Relaxed structures from a DFT study of interstitial H near the interface of Si3N4 on the polar faces of GaN

They can include metastable forms and reference structures, such as a clean host or a free molecule. Learned potentials proposed many of the starting structures, and made any amorphous part.

A periodic cell (Ga150H43N292Si100, charge +1), relaxed in HSE06:
585
Lattice="11.0371 11.4701 0 -11.9201 11.4701 0 -0.2932 -0.2245 23.9293" pbc="T T T"
H -4.251 10.289 0.021
H 7.251 10.263 0.021
N -1.751 12.684 0.442
N 9.722 12.689 0.452
N -0.401 18.087 0.539
N -2.318 4.363 0.712
N -2.724 15.865 0.686
N -0.049 6.517 0.766
N -0.95 9.592 0.838
N -7.164 11.083 0.771
N 4.292 11.056 0.754
N -4.921 13.429 0.817
N 6.543 13.406 0.811
N 3.403 14.16 0.825
N 0.332 15.018 0.827
N -5.785 16.444 0.778
N 5.686 16.43 0.764
N 1.728 20.317 0.837
N -1.378 21.094 0.792
N 0.756 3.545 0.866
N 3.033 5.771 0.908
N -6.217 8.066 0.9
N 5.26 8.06 0.91
N 2.143 8.823 0.93
N -10.227 11.89 0.855
N 1.236 11.871 0.865
N -8.072 14.182 0.852
N 2.618 17.231 0.88
N -3.611 18.814 0.93
N -3.185 7.336 0.957
N -4.062 10.388 1.007
N 7.416 10.38 1.008
Ga -2.246 10.95 1.325
Ga 9.23 10.954 1.323
Ga 8.282 13.938 1.268
Ga -3.173 13.955 1.256
Ga 0.409 1.659 1.372
Ga 4.738 6.249 1.436
Ga 0.825 10.159 1.436
Ga 6.079 11.712 1.444
Ga 2.928 12.347 1.447
Ga -0.034 13.134 1.363
Ga -6.221 14.632 1.429
Ga 5.249 14.621 1.412
Ga -0.953 16.33 1.416
Ga 4.311 17.719 1.42
Ga 1.347 18.488 1.371
Ga -1.78 19.298 1.353
Ga 0.403 21.641 1.396
Ga 2.577 4.069 1.494
Ga -0.567 4.789 1.517
Ga -3.644 5.538 1.48
Ga 1.75 7 1.461
Ga -1.374 7.816 1.452
Ga -7.56 9.332 1.492
Ga 3.903 9.315 1.505
Ga -5.382 11.733 1.456
Ga -8.539 12.361 1.457
Ga 2.15 15.536 1.462
Ga -4.063 17.021 1.468
Ga -4.488 8.603 1.57
Ga 6.997 8.595 1.57
N 0.353 1.722 3.349
N -2.264 10.928 3.307
N 9.216 10.923 3.3
N -0.089 13.203 3.339
N -3.121 13.967 3.272
N 8.346 13.953 3.283
N -0.95 16.292 3.335
N -1.814 19.304 3.314
N 2.565 3.984 3.432
N -0.528 4.788 3.417
N -3.61 5.532 3.399
N 4.81 6.302 3.401
N 1.681 7.065 3.423
N -1.389 7.833 3.387
N 3.905 9.349 3.425
N -7.57 9.357 3.411
N 0.803 10.112 3.403
N 6.084 11.645 3.398
N -5.387 11.657 3.406
N -8.444 12.407 3.407
N 3.032 12.402 3.399
N -6.265 14.721 3.382
N 5.209 14.716 3.37
N 2.129 15.457 3.404
N -4.043 17.009 3.384
N 4.373 17.776 3.389
N 1.251 18.549 3.354
N 0.372 21.581 3.367
N -4.482 8.603 3.473
N 7 8.597 3.471
Ga 0.803 3.48 4.034
Ga -2.29 4.24 4.02
Ga 3.024 5.785 4.015
Ga -3.149 7.319 4.049
Ga 2.116 8.85 4.046
Ga -0.96 9.641 4.01
Ga -4.027 10.418 4.016
Ga 7.452 10.413 4.01
Ga -10.236 11.906 3.992
Ga 1.238 11.914 3.993
Ga -1.83 12.698 3.995
Ga 9.647 12.69 4
Ga 6.561 13.445 3.96
Ga -4.905 13.456 3.964
Ga -8.017 14.189 4.04
Ga 3.456 14.188 4.026
Ga 0.362 14.969 3.998
Ga -2.705 15.728 3.985
Ga -5.815 16.49 4.03
Ga 5.651 16.484 4.029
Ga 2.581 17.263 3.981
Ga -0.492 18.061 4.018
Ga -3.567 18.794 4.023
Ga 1.681 20.321 4.024
Ga -1.391 21.105 3.979
Ga -0.068 6.573 4.061
Ga -6.256 8.074 4.062
Ga 5.226 8.071 4.067
Ga -7.134 11.147 4.06
Ga 4.338 11.142 4.06
N -4.913 13.449 5.935
N 6.559 13.444 5.932
N -2.705 15.739 5.936
N 2.577 17.267 5.946
N -1.394 21.108 5.938
N -1.389 1.211 5.963
N 0.809 3.494 5.981
N -2.277 4.26 5.962
N 3.023 5.79 5.972
N -0.075 6.568 5.999
N -3.149 7.333 5.982
N -6.258 8.087 5.996
N 5.225 8.085 5.999
N 2.127 8.867 5.99
N -0.959 9.642 5.962
N -4.03 10.407 5.966
N 7.451 10.404 5.961
N -7.137 11.15 6.003
N 4.339 11.15 6.002
N -10.232 11.916 5.965
N 1.243 11.924 5.965
N -1.831 12.688 5.959
N -8.017 14.201 5.988
N 3.457 14.204 5.976
N 0.365 14.975 5.953
N -5.804 16.494 5.97
N 5.665 16.492 5.968
N -0.509 18.045 5.963
N -3.577 18.805 5.962
N 1.687 20.336 5.971
Ga 0.378 1.714 6.633
Ga 2.578 4.008 6.615
Ga -0.506 4.77 6.607
Ga -3.607 5.541 6.579
Ga 4.786 6.29 6.609
Ga 1.709 7.074 6.603
Ga -1.386 7.87 6.614
Ga -4.485 8.62 6.586
Ga 7.003 8.615 6.579
Ga -7.588 9.364 6.616
Ga 3.894 9.362 6.616
Ga -10.671 10.14 6.621
Ga 0.805 10.148 6.624
Ga -2.271 10.91 6.618
Ga 9.213 10.899 6.612
Ga -5.364 11.673 6.604
Ga 6.115 11.668 6.599
Ga -8.475 12.424 6.627
Ga 3.002 12.429 6.62
Ga -0.065 13.198 6.622
Ga 8.313 13.945 6.594
Ga -3.159 13.958 6.588
Ga -6.246 14.705 6.597
Ga 5.226 14.703 6.592
Ga 2.133 15.487 6.597
Ga -0.941 16.253 6.592
Ga -4.035 17.016 6.57
Ga 4.336 17.762 6.601
Ga 1.269 18.547 6.593
Ga -1.818 19.339 6.604
N -2.724 2.488 8.544
N -3.606 5.559 8.511
N -6.695 6.286 8.548
N 1.714 7.082 8.542
N -4.49 8.628 8.528
N 6.995 8.622 8.523
N -3.166 13.968 8.541
N -6.253 14.704 8.549
N 5.222 14.703 8.543
N -0.931 16.261 8.544
N -4.043 17.034 8.508
N 1.272 18.555 8.536
N 0.387 1.717 8.602
N 2.577 4.011 8.57
N -0.492 4.78 8.556
N 4.789 6.284 8.554
N -1.378 7.901 8.56
N -7.59 9.354 8.556
N 3.894 9.352 8.553
N -10.664 10.142 8.593
N 0.812 10.15 8.592
N -2.274 10.912 8.576
N 9.212 10.901 8.572
N -5.377 11.664 8.566
N 6.105 11.659 8.561
N -8.476 12.429 8.581
N 3.002 12.436 8.573
N -0.059 13.201 8.594
N 2.133 15.488 8.556
N -1.814 19.37 8.553
Ga -2.281 4.293 9.128
Ga -0.06 6.596 9.132
Ga -3.155 7.351 9.12
Ga -6.25 8.079 9.143
Ga 5.235 8.077 9.14
Ga -2.717 15.77 9.129
Ga -0.497 18.07 9.14
Ga -3.588 18.822 9.125
Ga -1.395 1.22 9.192
Ga 0.832 3.504 9.24
Ga -5.358 5.013 9.158
Ga 3.013 5.795 9.197
Ga -9.348 8.854 9.223
Ga 2.131 8.858 9.206
Ga -4.043 10.398 9.193
Ga 7.441 10.391 9.186
Ga -7.161 11.136 9.182
Ga 4.316 11.14 9.166
Ga -1.838 12.701 9.193
Ga -4.929 13.447 9.193
Ga 6.547 13.445 9.185
Ga -8.021 14.212 9.217
Ga 3.451 14.22 9.211
Ga 0.389 14.986 9.237
Ga -5.793 16.483 9.162
Ga 2.568 17.269 9.198
Ga -0.94 9.681 9.272
Ga -10.213 11.904 9.283
Ga 1.261 11.918 9.271
Ga -1.375 21.143 9.283
N -3.145 7.375 11.033
N -3.58 18.85 11.043
N -1.416 1.24 11.131
N -2.286 4.336 11.052
N -5.341 4.984 11.108
N 3.006 5.802 11.143
N -0.066 6.634 11.05
N -6.235 8.046 11.079
N 5.246 8.043 11.08
N -7.199 11.089 11.121
N 4.277 11.095 11.102
N -1.862 12.721 11.133
N -2.724 15.814 11.054
N -5.783 16.455 11.117
N 2.562 17.277 11.144
N -0.503 18.109 11.061
N 0.829 3.522 11.236
N -9.335 8.832 11.182
N 2.144 8.838 11.16
N -4.056 10.397 11.165
N 7.429 10.39 11.157
N 1.273 11.911 11.249
N -4.929 13.434 11.164
N 6.549 13.432 11.153
N -8.019 14.221 11.171
N 3.452 14.231 11.167
N 0.385 15.007 11.233
N -0.934 9.749 11.3
N -10.201 11.893 11.264
N -1.365 21.21 11.317
Ga -0.52 4.862 11.632
Ga -2.706 2.56 11.689
Ga -3.611 5.621 11.71
Ga -6.683 6.252 11.705
Ga 4.794 6.25 11.707
Ga -1.398 7.903 11.704
Ga -4.485 8.587 11.703
Ga 6.994 8.587 11.709
Ga -7.55 9.278 11.749
Ga 3.929 9.286 11.72
Ga -5.448 11.63 11.726
Ga 6.035 11.627 11.697
Ga -3.149 14.04 11.7
Ga -0.962 16.343 11.65
Ga -4.051 17.095 11.713
Ga -1.832 19.368 11.735
Ga 0.352 1.705 11.84
Ga 1.672 7.057 11.784
Ga 3.047 12.437 11.847
Ga -0.093 13.193 11.838
Ga -6.255 14.688 11.777
Ga 5.223 14.689 11.765
Ga 1.231 18.523 11.819
Ga 2.608 4.047 11.9
Ga -2.356 11.009 11.853
Ga 9.131 10.997 11.854
Ga -8.43 12.43 11.865
Ga 2.162 15.528 11.916
Ga -10.549 10.103 12.007
Ga 0.917 10.116 11.96
H 0.208 1.497 13.384
H 3.326 12.592 13.434
H -0.246 13.013 13.382
N -2.519 2.944 13.542
N 5.67 11.473 13.531
H -8.173 12.594 13.452
N -0.68 5.197 13.562
N -3.39 5.771 13.628
N -6.457 6.098 13.599
N 4.998 6.101 13.614
N -1.495 7.827 13.598
N -4.495 8.277 13.593
N 6.969 8.28 13.611
N -5.82 11.495 13.564
N -2.987 14.439 13.552
N -1.133 16.684 13.583
N -3.849 17.251 13.629
N -1.935 19.295 13.636
N 1.39 7.161 13.704
N -7.417 8.674 13.745
N 4.051 8.694 13.725
N 0.953 18.608 13.745
N 2.963 4.25 13.779
N 2.508 15.761 13.793
N 1.542 9.862 13.899
N -2.905 11.496 13.935
N 8.598 11.462 13.92
N -6.342 14.614 13.893
N 5.139 14.603 13.862
H -0.011 4.539 13.986
N -9.9 9.818 13.965
H -0.466 16.023 14.006
Si -2.318 4.568 14.063
Si -3.079 7.414 14.136
H -7.211 9.608 14.125
H 4.269 9.632 14.091
H -5.369 14.861 14.101
H 6.108 14.861 14.079
Si -2.772 16.058 14.076
Si -0.231 6.842 14.203
Si -5.98 7.605 14.193
Si 5.479 7.609 14.193
Si -3.527 18.884 14.152
Si -0.666 18.316 14.266
H 0.422 2.634 14.425
Si 2.355 8.391 14.415
Si -7.369 16.115 14.364
Si 4.113 16.119 14.352
H -2.162 11.005 14.483
H 9.332 10.966 14.471
Si 5.173 12.812 14.55
H 0.007 14.167 14.455
Si 1.947 19.809 14.485
Si -4.519 11.198 14.626
Si 6.972 11.175 14.588
Si -6.317 12.817 14.598
Si -3.09 13.206 14.713
Si 8.406 13.175 14.697
N 0.543 3.371 15.125
Si 2.172 3.864 15.22
Si 0.863 10.679 15.166
N 0.109 14.906 15.153
Si -10.56 10.6 15.262
N 6.825 12.834 15.262
N -4.664 12.86 15.3
Si 1.736 15.406 15.265
N -10.381 12.279 15.522
N 1.065 12.347 15.453
N -0.826 10.699 15.639
N -2.27 4.31 15.73
N -2.718 15.826 15.745
N -1.225 22.111 15.684
N -2.997 7.863 15.848
N 2.932 14.241 15.838
N -1.379 1.811 15.906
N -0.415 6.764 15.936
N 5.669 7.637 15.93
N -5.77 7.653 15.904
N -4.878 10.184 15.929
N 6.616 10.175 15.902
N -7.254 11.949 15.932
N 4.23 11.969 15.874
N -1.829 13.344 15.91
N -8.536 14.222 15.858
N -3.462 19.308 15.865
N -0.83 18.264 16.019
N 2.77 8.142 16.114
N -7.228 16.335 16.121
N 4.274 16.318 16.082
Si -0.874 3.429 16.152
N -8.657 8.049 16.176
Si 2.576 12.679 16.244
Si -1.309 14.964 16.166
Si -0.087 0.797 16.285
H -2.432 5.096 16.341
N 1.937 5.236 16.302
Si -0.543 12.323 16.263
Si -8.891 12.66 16.304
H -2.874 16.619 16.349
Si -4.427 8.595 16.431
Si 7.036 8.589 16.434
N 1.519 16.74 16.408
Si 4.32 8 16.834
N 1.286 10.148 16.791
Si -1.644 7.589 16.859
Si -7.083 7.935 16.902
N -10.168 10.036 16.907
Si -6.188 10.87 16.926
Si 5.333 10.929 16.871
Si -2.113 19.054 16.904
Si 0.459 5.694 17.014
H 5.998 13.548 17.04
Si -7.388 14.826 17.009
Si 4.107 14.826 16.968
H -5.508 13.55 17.072
Si 3.381 5.368 17.16
Si -0.359 10.234 17.247
Si 3.018 16.876 17.202
Si 0.063 17.235 17.157
Si -0.784 21.666 17.305
Si 2.558 9.374 17.444
N 4.284 9.646 17.434
N -7.211 9.581 17.531
N -0.393 4.194 17.58
Si -8.946 9.167 17.604
N -0.844 15.694 17.614
N -6.229 13.845 17.738
N 5.266 13.837 17.693
H -4.563 6.073 17.849
N -1.094 8.906 17.907
N 2.15 12.838 17.894
N -9.355 12.874 17.941
H -5.104 17.521 17.877
N -1.609 20.387 17.941
N -0.128 0.316 18.008
N -0.577 11.802 17.979
N -1.977 6.455 18.088
N 3.737 6.782 18.134
N -4.36 8.775 18.146
N 7.104 8.784 18.144
N -2.507 17.905 18.103
N 3.643 18.176 18.102
N 3.477 4.039 18.216
N -5.044 11.599 18.178
N 6.44 11.613 18.154
N 3.082 15.484 18.199
H 1.565 12.12 18.292
N 0.716 6.708 18.39
H -9.897 12.128 18.35
H -3.115 13.604 18.614
N 0.18 18.225 18.592
Si -3.447 6.02 18.809
H 8.328 13.665 18.782
Si -3.965 17.454 18.817
Si -4.072 10.364 18.871
Si 7.395 10.38 18.867
Si 2.264 14.201 18.922
Si -9.251 14.231 18.973
N -1.763 2.24 19.143
Si -1.351 3.921 19.06
Si 2.174 7.203 19.072
N 2.199 8.932 19.12
Si 5.483 12.774 19.129
N -2.245 13.673 19.134
Si -1.825 15.356 19.058
Si -5.996 12.744 19.153
Si -0.758 6.565 19.319
N -9.345 8.852 19.339
Si -1.08 0.695 19.432
N -3.052 4.454 19.364
Si -1.524 12.148 19.421
N -3.539 15.889 19.352
Si -1.328 17.985 19.384
N -2.445 10.644 19.481
N 8.999 10.686 19.505
Si -1.287 9.281 19.621
Si -1.791 20.773 19.643
Si -4.925 8.133 19.718
Si 6.557 8.129 19.704
Si 3.869 17.753 19.818
N -6.92 11.41 19.948
N 4.58 11.404 19.927
Si 1.186 18.739 19.941
N 1.336 3.103 20.035
N -0.459 5.054 20.047
Si 4.345 6.253 19.972
N 0.908 14.497 19.969
N 3.444 13.75 20.068
N -8.073 13.767 20.11
N -0.957 16.445 20.078
N -3.875 6.907 20.241
N 4.942 7.901 20.226
N -6.479 16.366 20.187
N 5.028 16.385 20.172
N 2.557 6.019 20.307
N -6.531 7.922 20.27
N -4.802 9.764 20.311
N 6.667 9.757 20.305
N 6.006 13.965 20.338
N 2.153 17.336 20.27
N -4.394 18.328 20.259
N -2 19.249 20.325
Si -4.326 4.063 20.436
N -1.399 7.749 20.353
N -5.497 13.943 20.375
N 0.069 9.86 20.537
Si 1.788 10.042 20.472
N -9.766 11.813 20.518
N 1.743 11.781 20.46
Si -4.757 15.484 20.463
Si -9.737 10.078 20.573
Si 0.721 16.126 20.614
N -0.444 21.37 20.585
Si 1.135 4.753 20.688
Si 4.496 14.837 20.738
Si -6.657 9.746 20.796
Si 4.829 9.767 20.774
Si -8.126 12.204 20.802
Si 3.369 12.2 20.768
Si -6.994 14.814 20.776
Si 0.727 13.052 21.038
Si 1.151 1.63 21.083
H -0.272 10.663 21.079
N -0.889 12.384 21.128
H -0.8 22.18 21.105
N -0.461 0.943 21.156
Si -2.687 7.384 21.47
Si -3.198 18.841 21.479
H -0.268 19.685 21.508
N 3.177 9.843 21.588
N 0.277 18.825 21.553
N -8.305 9.906 21.654
H 0.18 8.328 21.844
Si -4.165 10.098 21.906
Si 7.288 10.095 21.914
H 1.526 7.359 22.039
N -3.52 11.757 22.128
N -4.106 4.293 22.179
N 7.946 11.75 22.154
N -4.538 15.762 22.188
N 8.217 8.742 22.318
N -3.184 8.772 22.287
N 0.358 16.287 22.321
N 0.747 4.893 22.395
N -1.949 6.021 22.441
N 0.6 7.582 22.382
N 5.547 10.139 22.381
N -5.91 10.152 22.393
H -4.326 12.302 22.448
N 3.642 12.379 22.449
N -7.387 15.108 22.421
N 4.094 15.077 22.394
N -2.354 17.485 22.36
Si -1.653 1.255 22.522
N -1.342 3.037 22.538
H 7.145 12.286 22.503
N -7.822 12.418 22.476
Si -2.083 12.714 22.505
N 1.257 13.75 22.527
N -1.776 14.489 22.518
N 1.694 2.333 22.565
H -5.991 6.097 22.567
H 5.516 6.103 22.573
Si -0.585 17.692 22.647
Si -2.925 15.855 22.848
Si -2.519 4.375 22.874
Si -0.264 6.223 22.926
Si 4.057 10.798 22.934
Si 5.35 16.172 22.943
Si -7.393 10.833 22.953
Si 3.004 13.85 23.035
Si -0.038 14.805 23.035
Si -6.112 16.177 22.968
Si 0.386 3.372 23.075
Si -8.479 13.876 23.064
H -1.301 9.324 23.749
H 1.488 20.092 23.747
H -1.74 20.856 23.702
H -6.468 7.891 23.812
H 5.007 7.887 23.822
H 1.794 8.553 23.841
H -3.489 7.244 23.875
H -3.957 18.744 23.851
